Relaxed structures from a DFT study of an adatom of F on free-standing monolayer 2H-WSe2

They can include metastable forms and reference structures, such as a clean host or a free molecule. Learned potentials proposed many of the starting structures, and made any amorphous part.

A slab (FSe72W36, charge -1), relaxed in r2SCAN+rVV10:
109
Lattice="19.7951 0 0 -9.8975 17.143 0 0 0 19" pbc="T T F"
Se 0 1.898 6.987
Se 3.294 1.908 6.977
Se 6.596 1.903 6.981
Se 9.898 1.902 6.983
Se 13.199 1.903 6.981
Se 16.502 1.908 6.977
Se -1.646 4.761 6.987
Se 1.647 4.761 6.987
Se 4.946 4.763 6.984
Se 8.247 4.763 6.983
Se 11.549 4.762 6.983
Se 14.85 4.763 6.984
Se -3.297 7.62 6.988
Se 0.001 7.619 6.99
Se 3.298 7.62 6.988
Se 6.596 7.621 6.984
Se 9.898 7.621 6.981
Se 13.2 7.621 6.984
Se -4.947 10.478 6.987
Se -1.648 10.476 6.99
Se 1.65 10.476 6.99
Se 4.948 10.479 6.987
Se 8.243 10.479 6.976
Se 11.553 10.479 6.976
Se -6.603 13.336 6.987
Se -3.301 13.331 6.987
Se 0.001 13.331 6.988
Se 3.302 13.331 6.987
Se 6.604 13.336 6.987
Se 9.898 13.343 6.977
Se -8.256 16.185 6.978
Se -4.949 16.184 6.977
Se -1.649 16.187 6.984
Se 1.65 16.187 6.984
Se 4.949 16.184 6.977
Se 8.257 16.185 6.978
W -1.647 2.855 8.648
W 1.648 2.855 8.648
W 4.945 2.855 8.644
W 8.247 2.856 8.645
W 11.549 2.856 8.645
W 14.85 2.855 8.644
W 6.597 5.715 8.647
W 9.898 5.715 8.645
W 13.199 5.715 8.647
W 8.248 8.576 8.643
W 11.548 8.575 8.643
W -6.599 11.431 8.648
W 6.6 11.431 8.648
W 9.898 11.438 8.63
W -4.951 14.285 8.648
W 4.952 14.285 8.649
W -6.606 17.139 8.632
W -3.302 17.14 8.644
W 0 17.14 8.647
W 3.303 17.14 8.644
W 6.607 17.138 8.631
W -3.297 5.714 8.65
W 0 5.714 8.653
W 3.298 5.714 8.651
W -4.947 8.573 8.65
W -1.648 8.571 8.655
W 1.65 8.571 8.655
W 4.949 8.573 8.651
W -3.298 11.428 8.653
W 0.001 11.428 8.655
W 3.3 11.428 8.653
W -1.65 14.284 8.651
W 1.651 14.284 8.651
W 8.261 14.292 8.657
W 11.536 14.291 8.657
W 9.897 17.13 8.657
Se 0 1.895 10.316
Se 3.294 1.891 10.307
Se 6.595 1.902 10.307
Se 9.898 1.904 10.31
Se 13.201 1.902 10.307
Se 16.501 1.891 10.306
Se -1.649 4.757 10.315
Se 1.65 4.757 10.315
Se 4.948 4.758 10.312
Se 8.248 4.762 10.31
Se 11.548 4.762 10.31
Se 14.848 4.758 10.311
Se -3.3 7.618 10.316
Se 0.001 7.618 10.319
Se 3.302 7.618 10.316
Se 6.602 7.622 10.312
Se 9.898 7.624 10.307
Se 13.194 7.622 10.311
Se -4.952 10.479 10.315
Se -1.65 10.476 10.319
Se 1.651 10.476 10.319
Se 4.954 10.479 10.315
Se 8.258 10.488 10.306
Se 11.538 10.488 10.306
Se -6.607 13.338 10.316
Se -3.303 13.335 10.315
Se 0.001 13.335 10.316
Se 3.304 13.335 10.315
Se 6.608 13.338 10.316
Se 9.898 13.347 10.334
Se -8.259 16.184 10.332
Se -4.962 16.192 10.307
Se -1.653 16.191 10.312
Se 1.654 16.191 10.312
Se 4.963 16.193 10.306
Se 8.259 16.184 10.333
F 9.893 15.226 12.024

A slab (FSe72W36, charge -1), relaxed in r2SCAN+rVV10:
109
Lattice="19.7951 0 0 -9.8975 17.143 0 0 0 19" pbc="T T F"
Se 0.001 1.904 6.881
Se 3.295 1.902 6.902
Se 6.599 1.902 6.905
Se 9.898 1.903 6.909
Se 13.198 1.902 6.904
Se 16.501 1.902 6.901
Se -1.648 4.762 6.9
Se 1.649 4.761 6.902
Se 4.948 4.762 6.905
Se 8.247 4.761 6.909
Se 11.548 4.761 6.909
Se 14.848 4.762 6.904
Se -3.298 7.62 6.907
Se 0 7.621 6.906
Se 3.298 7.619 6.908
Se 6.597 7.619 6.909
Se 9.897 7.619 6.909
Se 13.198 7.62 6.908
Se -4.948 10.477 6.908
Se -1.649 10.477 6.909
Se 1.649 10.476 6.909
Se 4.948 10.477 6.909
Se 8.246 10.477 6.905
Se 11.548 10.477 6.905
Se -6.597 13.334 6.901
Se -3.297 13.333 6.906
Se 0.001 13.333 6.909
Se 3.298 13.332 6.907
Se 6.599 13.335 6.903
Se 9.897 13.338 6.902
Se -8.247 16.19 6.881
Se -4.95 16.189 6.902
Se -1.649 16.189 6.909
Se 1.651 16.189 6.909
Se 4.95 16.188 6.902
Se 8.248 16.19 6.882
W 0.001 0 8.552
W 13.201 -0.001 8.569
W -1.631 2.853 8.558
W 1.632 2.851 8.56
W 4.947 2.855 8.565
W 8.247 2.854 8.572
W 11.55 2.854 8.571
W 14.849 2.856 8.564
W -3.296 5.712 8.568
W 0 5.714 8.566
W 3.297 5.711 8.57
W 6.596 5.713 8.572
W 9.898 5.714 8.573
W 13.2 5.714 8.571
W -4.947 8.572 8.572
W -1.648 8.571 8.572
W 1.649 8.571 8.572
W 4.947 8.572 8.573
W 8.247 8.574 8.572
W 11.548 8.574 8.571
W -6.599 11.432 8.569
W -3.298 11.43 8.572
W 0 11.428 8.574
W 3.298 11.429 8.573
W 6.599 11.432 8.57
W 9.897 11.431 8.565
W -8.242 14.303 8.559
W -4.948 14.285 8.566
W -1.65 14.284 8.573
W 1.651 14.284 8.573
W 4.949 14.285 8.567
W 8.244 14.304 8.561
W -6.611 17.13 8.56
W -3.302 17.141 8.57
W 0.001 17.141 8.573
W 6.612 17.13 8.559
Se 0 1.871 10.246
Se 3.286 1.896 10.223
Se 6.592 1.902 10.234
Se 9.899 1.903 10.236
Se 13.205 1.903 10.233
Se 16.511 1.898 10.221
Se -1.643 4.75 10.23
Se 1.642 4.749 10.231
Se 4.944 4.756 10.234
Se 8.247 4.76 10.236
Se 11.55 4.761 10.235
Se 14.852 4.757 10.232
Se -3.297 7.615 10.235
Se 0 7.615 10.235
Se 3.297 7.615 10.236
Se 6.598 7.619 10.237
Se 9.898 7.621 10.236
Se 13.198 7.62 10.236
Se -4.951 10.48 10.235
Se -1.65 10.476 10.237
Se 1.65 10.475 10.238
Se 4.951 10.479 10.236
Se 8.25 10.483 10.234
Se 11.545 10.483 10.233
Se -6.605 13.345 10.231
Se -3.302 13.335 10.235
Se 0 13.334 10.238
Se 3.303 13.335 10.236
Se 6.606 13.345 10.232
Se 9.899 13.349 10.223
Se -8.277 16.207 10.246
Se -4.963 16.19 10.231
Se -1.653 16.19 10.236
Se 1.655 16.191 10.236
Se 4.964 16.191 10.231
Se 8.278 16.209 10.245
F 0.03 0.012 12.119

A slab (FSe72W36, charge -1), relaxed in HSE06:
109
Lattice="19.7233 0 0 -9.8616 17.0809 0 0 0 19" pbc="T T F"
Se 0 1.889 6.986
Se 3.282 1.899 6.975
Se 6.572 1.896 6.978
Se 9.862 1.897 6.979
Se 13.151 1.896 6.978
Se 16.442 1.899 6.976
Se -1.641 4.742 6.98
Se 1.642 4.742 6.98
Se 4.929 4.745 6.978
Se 8.217 4.746 6.979
Se 11.506 4.746 6.979
Se 14.794 4.745 6.979
Se -3.287 7.592 6.98
Se 0 7.591 6.98
Se 3.287 7.592 6.98
Se 6.574 7.594 6.979
Se 9.862 7.595 6.979
Se 13.15 7.594 6.979
Se -4.932 10.441 6.981
Se -1.644 10.439 6.98
Se 1.644 10.439 6.98
Se 4.932 10.442 6.982
Se 8.214 10.443 6.976
Se 11.51 10.443 6.976
Se -6.582 13.29 6.987
Se -3.29 13.284 6.981
Se 0 13.285 6.98
Se 3.291 13.284 6.982
Se 6.582 13.29 6.988
Se 9.861 13.296 6.982
Se -8.228 16.126 6.981
Se -4.933 16.126 6.975
Se -1.644 16.13 6.979
Se 1.645 16.13 6.979
Se 4.933 16.126 6.977
Se 8.227 16.126 6.981
W -1.642 2.845 8.642
W 1.642 2.845 8.641
W 4.928 2.845 8.637
W 8.217 2.846 8.638
W 11.506 2.846 8.639
W 14.796 2.845 8.637
W -3.285 5.693 8.64
W 0 5.694 8.641
W 3.286 5.693 8.64
W 6.573 5.695 8.639
W 9.862 5.695 8.639
W 13.151 5.695 8.64
W -4.93 8.542 8.64
W -1.643 8.541 8.64
W 1.643 8.541 8.64
W 4.93 8.542 8.64
W 8.218 8.544 8.638
W 11.506 8.544 8.638
W -6.575 11.389 8.643
W -3.287 11.387 8.642
W 0 11.387 8.641
W 3.287 11.387 8.642
W 6.576 11.39 8.643
W 9.862 11.397 8.629
W -4.933 14.234 8.642
W -1.645 14.233 8.64
W 1.645 14.233 8.641
W 4.933 14.234 8.643
W -6.583 17.076 8.629
W -3.29 17.079 8.637
W 0 17.079 8.639
W 3.29 17.079 8.638
W 6.583 17.076 8.63
W 8.229 14.241 8.658
W 11.494 14.24 8.657
W 9.861 17.068 8.656
Se 0 1.892 10.307
Se 3.283 1.886 10.297
Se 6.571 1.896 10.297
Se 9.862 1.897 10.299
Se 13.152 1.896 10.298
Se 16.441 1.886 10.298
Se -1.643 4.742 10.302
Se 1.643 4.742 10.301
Se 4.929 4.742 10.299
Se 8.218 4.745 10.299
Se 11.506 4.745 10.299
Se 14.795 4.742 10.3
Se -3.287 7.591 10.301
Se 0 7.591 10.301
Se 3.287 7.591 10.301
Se 6.576 7.594 10.3
Se 9.862 7.596 10.298
Se 13.148 7.595 10.3
Se -4.932 10.44 10.302
Se -1.643 10.438 10.302
Se 1.644 10.438 10.302
Se 4.933 10.44 10.303
Se 8.227 10.449 10.299
Se 11.497 10.449 10.299
Se -6.579 13.288 10.308
Se -3.29 13.286 10.302
Se 0 13.285 10.301
Se 3.29 13.286 10.303
Se 6.58 13.288 10.309
Se 9.862 13.298 10.33
Se -8.228 16.126 10.328
Se -4.944 16.134 10.298
Se -1.647 16.132 10.3
Se 1.647 16.132 10.3
Se 4.944 16.134 10.299
Se 8.229 16.126 10.329
F 9.858 15.171 12.025

A slab (FSe72W36, charge -2, net moment 1 μB), relaxed in r2SCAN+rVV10:
109
Lattice="19.7951 0 0 -9.8975 17.143 0 0 0 19" pbc="T T F"
Se 3.294 1.903 6.942
Se 6.596 1.901 6.948
Se 9.898 1.901 6.947
Se 13.201 1.901 6.948
Se 16.502 1.903 6.942
Se 4.946 4.76 6.948
Se 8.247 4.761 6.947
Se 11.549 4.761 6.947
Se 14.85 4.76 6.948
Se 6.597 7.62 6.948
Se 9.898 7.62 6.946
Se 13.199 7.62 6.948
Se 8.245 10.48 6.943
Se 11.551 10.48 6.943
Se 9.898 13.342 6.944
Se -8.257 16.183 6.945
Se -4.951 16.183 6.943
Se -1.649 16.187 6.947
Se 1.651 16.187 6.947
Se 4.953 16.183 6.943
Se 8.258 16.183 6.945
Se 0.001 1.894 6.955
Se -1.646 4.758 6.95
Se 1.647 4.758 6.95
Se -3.298 7.618 6.952
Se 0.001 7.616 6.953
Se 3.299 7.618 6.952
Se -4.949 10.477 6.95
Se -1.649 10.475 6.952
Se 1.65 10.475 6.952
Se 4.95 10.477 6.95
Se -6.605 13.336 6.953
Se -3.302 13.331 6.951
Se 0.001 13.33 6.953
Se 3.303 13.33 6.951
Se 6.606 13.336 6.954
W 1.651 2.853 8.611
W 4.943 2.853 8.606
W 8.249 2.856 8.607
W 11.548 2.856 8.607
W 14.854 2.853 8.606
W 18.145 2.853 8.611
W -3.296 5.71 8.611
W 0.001 5.711 8.614
W 3.297 5.71 8.611
W 6.598 5.713 8.609
W 9.898 5.713 8.607
W 13.199 5.713 8.609
W -4.95 8.573 8.611
W -1.648 8.571 8.614
W 1.649 8.571 8.614
W 4.951 8.573 8.611
W 8.248 8.575 8.606
W 11.548 8.575 8.606
W -6.599 11.43 8.611
W -3.3 11.426 8.614
W 0.001 11.425 8.614
W 3.301 11.426 8.614
W 6.6 11.43 8.611
W 9.898 11.441 8.597
W -4.952 14.285 8.611
W -1.652 14.285 8.611
W 1.653 14.285 8.611
W 4.953 14.285 8.611
W 8.263 14.291 8.622
W 11.534 14.291 8.622
W -6.609 17.136 8.598
W -3.302 17.136 8.606
W 0.001 17.139 8.609
W 3.304 17.136 8.606
W 6.61 17.136 8.598
W 9.898 17.124 8.622
Se 0.001 1.893 10.275
Se 3.295 1.89 10.269
Se 6.595 1.901 10.265
Se 9.898 1.902 10.269
Se 13.202 1.901 10.265
Se 16.501 1.89 10.269
Se -1.648 4.755 10.274
Se 1.649 4.755 10.274
Se 4.948 4.756 10.27
Se 8.249 4.761 10.269
Se 11.548 4.761 10.269
Se 14.848 4.756 10.27
Se -3.301 7.617 10.272
Se 0.001 7.615 10.276
Se 3.302 7.617 10.272
Se 6.602 7.62 10.27
Se 9.898 7.621 10.266
Se 13.195 7.62 10.27
Se -4.952 10.477 10.275
Se -1.65 10.475 10.276
Se 1.651 10.475 10.276
Se 4.954 10.477 10.275
Se 8.258 10.486 10.267
Se 11.539 10.486 10.267
Se -6.606 13.337 10.276
Se -3.303 13.334 10.273
Se 0.001 13.333 10.272
Se 3.304 13.334 10.273
Se 6.607 13.337 10.276
Se 9.898 13.345 10.299
Se -8.259 16.182 10.298
Se -4.962 16.191 10.268
Se -1.652 16.19 10.271
Se 1.654 16.19 10.271
Se 4.964 16.191 10.268
Se 8.261 16.182 10.298
F 9.898 15.231 12.058

A slab (FSe72W36, charge -2, net moment 1 μB), relaxed in r2SCAN+rVV10:
109
Lattice="19.7951 0 0 -9.8975 17.143 0 0 0 19" pbc="T T F"
Se 3.294 1.906 6.944
Se 9.898 1.903 6.949
Se 16.502 1.906 6.944
Se 8.247 4.764 6.95
Se 11.549 4.764 6.95
Se 9.898 7.622 6.949
Se 8.245 10.483 6.946
Se 11.551 10.483 6.946
Se 9.898 13.345 6.946
Se -8.257 16.186 6.946
Se -4.951 16.186 6.945
Se -1.65 16.189 6.95
Se 1.65 16.189 6.95
Se 4.952 16.186 6.945
Se 8.257 16.186 6.946
Se 0 1.897 6.957
Se 6.595 1.904 6.95
Se 13.2 1.904 6.95
Se -1.646 4.761 6.953
Se 1.646 4.761 6.953
Se 4.946 4.763 6.951
Se 14.849 4.763 6.951
Se -3.298 7.621 6.955
Se 0 7.619 6.955
Se 3.299 7.621 6.955
Se 6.597 7.622 6.95
Se 13.199 7.622 6.95
Se -4.949 10.48 6.953
Se -1.649 10.477 6.955
Se 1.65 10.477 6.955
Se 4.95 10.48 6.953
Se -6.605 13.339 6.956
Se -3.302 13.333 6.954
Se 0 13.332 6.955
Se 3.303 13.333 6.954
Se 6.605 13.339 6.956
W 9.898 -0.002 8.612
W 1.651 2.855 8.613
W 4.942 2.856 8.609
W 8.249 2.858 8.61
W 11.547 2.858 8.61
W 14.854 2.856 8.609
W 18.144 2.855 8.613
W -3.296 5.712 8.614
W 0 5.714 8.616
W 3.297 5.712 8.614
W 6.597 5.716 8.612
W 9.898 5.715 8.61
W 13.199 5.716 8.612
W -4.95 8.575 8.614
W -1.648 8.573 8.617
W 1.648 8.573 8.617
W 4.951 8.575 8.614
W 8.248 8.578 8.609
W 11.548 8.578 8.609
W -6.599 11.432 8.614
W -3.3 11.429 8.616
W 0 11.428 8.617
W 3.301 11.429 8.616
W 6.6 11.432 8.614
W 9.898 11.443 8.599
W -4.952 14.288 8.613
W -1.652 14.288 8.614
W 1.653 14.288 8.614
W 4.952 14.288 8.614
W 8.262 14.294 8.624
W 11.534 14.294 8.624
W -6.609 17.139 8.599
W -3.303 17.138 8.609
W 3.303 17.138 8.609
W 6.61 17.139 8.599
W 9.898 17.127 8.624
Se 0 1.895 10.277
Se 3.295 1.892 10.271
Se 6.594 1.903 10.268
Se 9.898 1.904 10.272
Se 13.202 1.903 10.268
Se 16.501 1.892 10.271
Se -1.648 4.758 10.277
Se 1.649 4.758 10.277
Se 4.948 4.758 10.273
Se 8.248 4.763 10.272
Se 11.547 4.763 10.272
Se 14.848 4.758 10.273
Se -3.301 7.619 10.275
Se 0 7.618 10.279
Se 3.302 7.619 10.275
Se 6.601 7.623 10.273
Se 9.898 7.624 10.269
Se 13.194 7.623 10.273
Se -4.953 10.479 10.277
Se -1.65 10.478 10.279
Se 1.651 10.478 10.279
Se 4.953 10.479 10.277
Se 8.257 10.489 10.27
Se 11.538 10.489 10.27
Se -6.606 13.34 10.279
Se -3.304 13.336 10.276
Se 0 13.336 10.275
Se 3.304 13.336 10.276
Se 6.607 13.34 10.279
Se 9.898 13.348 10.3
Se -8.26 16.185 10.299
Se -4.963 16.193 10.27
Se -1.653 16.193 10.274
Se 1.653 16.193 10.274
Se 4.964 16.193 10.27
Se 8.26 16.185 10.3
F 9.899 15.239 12.056

A slab (FSe72W36, charge +1, net moment 2 μB), relaxed in HSE06:
109
Lattice="19.7233 0 0 -9.8616 17.0809 0 0 0 19" pbc="T T F"
Se 0 1.897 6.993
Se 3.288 1.898 6.977
Se 6.578 1.894 6.971
Se 9.859 1.896 6.97
Se 13.146 1.898 6.97
Se 16.43 1.894 6.967
Se 1.646 4.739 6.986
Se 4.925 4.746 6.977
Se 8.217 4.748 6.971
Se 11.504 4.744 6.969
Se 14.789 4.746 6.97
Se -1.644 4.754 6.969
Se -3.286 7.593 6.972
Se 0 7.588 6.981
Se 3.288 7.592 6.98
Se 6.574 7.591 6.975
Se 9.857 7.593 6.972
Se 13.149 7.596 6.97
Se -4.932 10.439 6.972
Se -1.64 10.439 6.975
Se 1.646 10.435 6.978
Se 4.929 10.438 6.978
Se 8.218 10.442 6.975
Se 11.505 10.438 6.972
Se -6.57 13.287 6.971
Se -3.283 13.282 6.972
Se 0 13.283 6.975
Se 3.29 13.286 6.977
Se 6.577 13.284 6.979
Se 9.857 13.288 6.976
Se -8.214 16.132 6.977
Se -4.933 16.131 6.975
Se -1.641 16.132 6.972
Se 1.646 16.128 6.973
Se 4.932 16.131 6.978
Se 8.223 16.136 6.984
W 3.289 0.002 8.641
W 9.866 -0.001 8.634
W 13.147 0.004 8.636
W 16.437 0 8.642
W 4.939 2.843 8.636
W 8.218 2.849 8.633
W 11.502 2.845 8.632
W 14.789 2.847 8.632
W 18.054 2.863 8.626
W 0.002 5.69 8.646
W 3.285 5.696 8.645
W 6.573 5.691 8.637
W 9.864 5.694 8.633
W 13.145 5.698 8.632
W 16.431 5.696 8.634
W -4.929 8.541 8.634
W -1.646 8.543 8.639
W 1.643 8.538 8.643
W 4.934 8.54 8.641
W 8.216 8.544 8.637
W 11.502 8.539 8.634
W -6.575 11.39 8.634
W -3.288 11.384 8.636
W 0.004 11.386 8.639
W 3.286 11.39 8.641
W 6.573 11.385 8.64
W 9.865 11.388 8.637
W -8.214 14.229 8.636
W -4.925 14.231 8.636
W -1.643 14.236 8.636
W 1.643 14.231 8.638
W 4.934 14.233 8.64
W 8.216 14.239 8.643
W -3.286 17.077 8.635
W 1.657 2.84 8.656
W -9.849 17.071 8.655
Se 0.028 1.881 10.289
Se 3.31 1.896 10.309
Se 6.581 1.894 10.298
Se 9.859 1.898 10.296
Se 13.145 1.902 10.297
Se 16.426 1.9 10.299
Se 1.645 4.748 10.314
Se 4.932 4.741 10.302
Se 8.22 4.746 10.297
Se 11.505 4.744 10.295
Se 14.786 4.746 10.295
Se -1.652 4.753 10.301
Se -3.29 7.592 10.3
Se -0.004 7.592 10.304
Se 3.29 7.595 10.306
Se 6.577 7.589 10.301
Se 9.86 7.591 10.298
Se 13.148 7.594 10.296
Se -4.934 10.438 10.298
Se -1.643 10.44 10.301
Se 1.645 10.437 10.304
Se 4.93 10.438 10.304
Se 8.221 10.44 10.301
Se 11.507 10.436 10.298
Se -6.57 13.284 10.299
Se -3.284 13.282 10.299
Se -0.002 13.285 10.301
Se 3.288 13.288 10.303
Se 6.575 13.282 10.305
Se 9.863 13.285 10.301
Se -8.203 16.114 10.308
Se -4.928 16.129 10.3
Se -1.64 16.133 10.298
Se 1.645 16.131 10.299
Se 4.926 16.133 10.301
Se 8.214 16.132 10.312
F 0.824 1.416 12.033

A slab (FSe72W36, net moment 1 μB), relaxed in HSE06:
109
Lattice="19.7233 0 0 -9.8616 17.0809 0 0 0 19" pbc="T T F"
Se -3.286 7.585 6.949
Se 3.286 7.585 6.949
Se 6.574 7.58 6.949
Se 9.861 7.58 6.949
Se 13.149 7.58 6.949
Se -4.93 10.429 6.948
Se -1.643 10.432 6.949
Se 1.643 10.432 6.949
Se 4.929 10.429 6.948
Se 8.217 10.427 6.947
Se 11.506 10.427 6.947
Se -6.572 13.274 6.948
Se 6.571 13.274 6.948
Se 9.861 13.275 6.948
Se -8.214 16.119 6.948
Se 8.213 16.119 6.948
Se 0 1.892 6.972
Se 3.284 1.891 6.964
Se 6.573 1.889 6.957
Se 9.861 1.889 6.955
Se 13.15 1.889 6.957
Se 16.439 1.891 6.964
Se -1.641 4.736 6.955
Se 1.641 4.737 6.955
Se 4.929 4.732 6.955
Se 8.217 4.734 6.952
Se 11.506 4.734 6.952
Se 14.794 4.732 6.955
Se 0 7.583 6.952
Se -3.287 13.279 6.951
Se 0 13.279 6.952
Se 3.287 13.279 6.951
Se -4.933 16.127 6.957
Se -1.644 16.125 6.954
Se 1.644 16.125 6.954
Se 4.932 16.127 6.957
W 4.93 2.836 8.621
W 8.217 2.838 8.616
W 11.505 2.838 8.617
W 14.793 2.836 8.621
W -1.647 2.852 8.632
W 1.647 2.852 8.632
W -3.286 5.691 8.613
W 0 5.688 8.618
W 3.286 5.691 8.613
W 6.574 5.684 8.613
W 9.861 5.684 8.613
W 13.149 5.684 8.613
W -1.645 8.535 8.611
W 1.644 8.535 8.611
W 4.931 8.532 8.61
W 8.218 8.53 8.609
W 11.505 8.53 8.609
W 14.792 8.532 8.61
W -3.287 11.38 8.61
W 0 11.38 8.611
W 3.287 11.38 8.611
W 6.574 11.377 8.609
W 9.861 11.376 8.608
W 13.149 11.377 8.609
W -4.932 14.224 8.613
W -1.644 14.227 8.614
W 1.644 14.227 8.614
W 4.931 14.224 8.613
W 8.215 14.22 8.61
W 11.508 14.22 8.61
W 9.861 17.046 8.607
W -6.578 17.073 8.621
W -3.287 17.073 8.617
W 0 17.072 8.616
W 3.286 17.073 8.618
W 6.578 17.073 8.621
Se 0 1.921 10.262
Se 3.293 1.886 10.288
Se 6.576 1.889 10.28
Se 9.861 1.89 10.278
Se 13.147 1.889 10.28
Se 16.43 1.886 10.288
Se 4.93 4.74 10.277
Se 8.218 4.738 10.276
Se 11.505 4.738 10.276
Se 14.793 4.74 10.277
Se -1.651 4.756 10.285
Se 1.65 4.756 10.285
Se -3.288 7.588 10.274
Se 0 7.589 10.275
Se 3.288 7.588 10.274
Se 6.574 7.584 10.272
Se 9.861 7.583 10.272
Se 13.149 7.584 10.272
Se -4.931 10.429 10.271
Se -1.644 10.432 10.273
Se 1.644 10.432 10.273
Se 4.931 10.429 10.271
Se 8.218 10.428 10.27
Se 11.505 10.428 10.27
Se -6.574 13.271 10.273
Se -3.288 13.275 10.274
Se 0 13.277 10.274
Se 3.287 13.275 10.274
Se 6.573 13.271 10.273
Se 9.861 13.271 10.27
Se -8.216 16.111 10.276
Se -4.931 16.12 10.278
Se -1.643 16.122 10.278
Se 1.643 16.122 10.278
Se 4.93 16.12 10.278
Se 8.215 16.111 10.276
F 0.002 2.799 12.053

A slab (FSe72W36, charge -1), relaxed in HSE06:
109
Lattice="19.7233 0 0 -9.8616 17.0809 0 0 0 19" pbc="T T F"
Se 0.002 1.897 6.978
Se 3.271 1.897 6.978
Se 6.567 1.896 6.976
Se 9.854 1.899 6.983
Se 13.142 1.899 6.983
Se 16.43 1.896 6.976
Se 1.637 4.743 6.986
Se 8.209 4.748 6.981
Se 11.498 4.747 6.982
Se 14.788 4.748 6.98
Se -1.645 4.751 6.976
Se 4.919 4.752 6.976
Se -3.291 7.597 6.983
Se -0.004 7.595 6.985
Se 3.278 7.595 6.986
Se 6.565 7.597 6.983
Se 9.853 7.596 6.982
Se 13.143 7.596 6.982
Se -4.935 10.444 6.983
Se -1.649 10.444 6.986
Se 1.637 10.443 6.988
Se 4.922 10.443 6.987
Se 8.209 10.444 6.983
Se 11.498 10.444 6.981
Se -6.576 13.292 6.976
Se -3.293 13.292 6.985
Se -0.006 13.289 6.988
Se 3.28 13.289 6.988
Se 6.567 13.292 6.986
Se 9.85 13.292 6.976
Se -8.225 16.146 6.978
Se -4.944 16.139 6.986
Se -1.652 16.134 6.985
Se 1.636 16.134 6.986
Se 4.925 16.134 6.985
Se 8.217 16.139 6.986
W 6.565 0.004 8.643
W 9.853 0.003 8.645
W 13.143 0.003 8.645
W 16.432 0.003 8.643
W -1.642 2.846 8.628
W 4.915 2.846 8.628
W 8.208 2.849 8.639
W 11.498 2.849 8.643
W 14.789 2.849 8.639
W -3.291 5.696 8.639
W -0.005 5.696 8.643
W 3.279 5.696 8.643
W 6.564 5.696 8.64
W 9.854 5.697 8.641
W 13.143 5.697 8.641
W -1.649 8.544 8.645
W 1.637 8.545 8.648
W 4.922 8.544 8.646
W 8.21 8.545 8.643
W 11.498 8.546 8.641
W 14.787 8.545 8.643
W -3.294 11.393 8.645
W -0.007 11.392 8.649
W 3.28 11.392 8.649
W 6.567 11.393 8.646
W 9.854 11.395 8.64
W 13.142 11.395 8.64
W -8.225 14.248 8.628
W -4.939 14.24 8.643
W -1.65 14.238 8.648
W 1.637 14.238 8.649
W 4.924 14.238 8.648
W 8.212 14.24 8.643
W 0.004 0.01 8.653
W 3.269 0.01 8.653
W 1.637 2.838 8.653
Se 0.005 1.895 10.326
Se 3.269 1.896 10.325
Se 6.553 1.904 10.298
Se 9.851 1.903 10.303
Se 13.146 1.903 10.303
Se 16.444 1.904 10.298
Se -1.645 4.735 10.298
Se 1.637 4.74 10.307
Se 4.919 4.735 10.299
Se 8.207 4.746 10.3
Se 11.499 4.748 10.302
Se 14.79 4.746 10.3
Se -3.293 7.591 10.303
Se -0.007 7.591 10.306
Se 3.28 7.591 10.307
Se 6.566 7.591 10.304
Se 9.855 7.596 10.302
Se 13.142 7.595 10.302
Se -4.941 10.445 10.303
Se -1.652 10.442 10.307
Se 1.637 10.441 10.31
Se 4.926 10.441 10.308
Se 8.214 10.445 10.304
Se 11.498 10.447 10.3
Se -6.591 13.3 10.298
Se -3.298 13.292 10.306
Se -0.008 13.29 10.31
Se 3.281 13.29 10.31
Se 6.572 13.292 10.307
Se 9.864 13.3 10.299
Se -8.225 16.149 10.326
Se -4.945 16.14 10.307
Se -1.655 16.138 10.306
Se 1.637 16.138 10.307
Se 4.928 16.138 10.306
Se 8.219 16.14 10.307
F 1.634 0.955 12.024
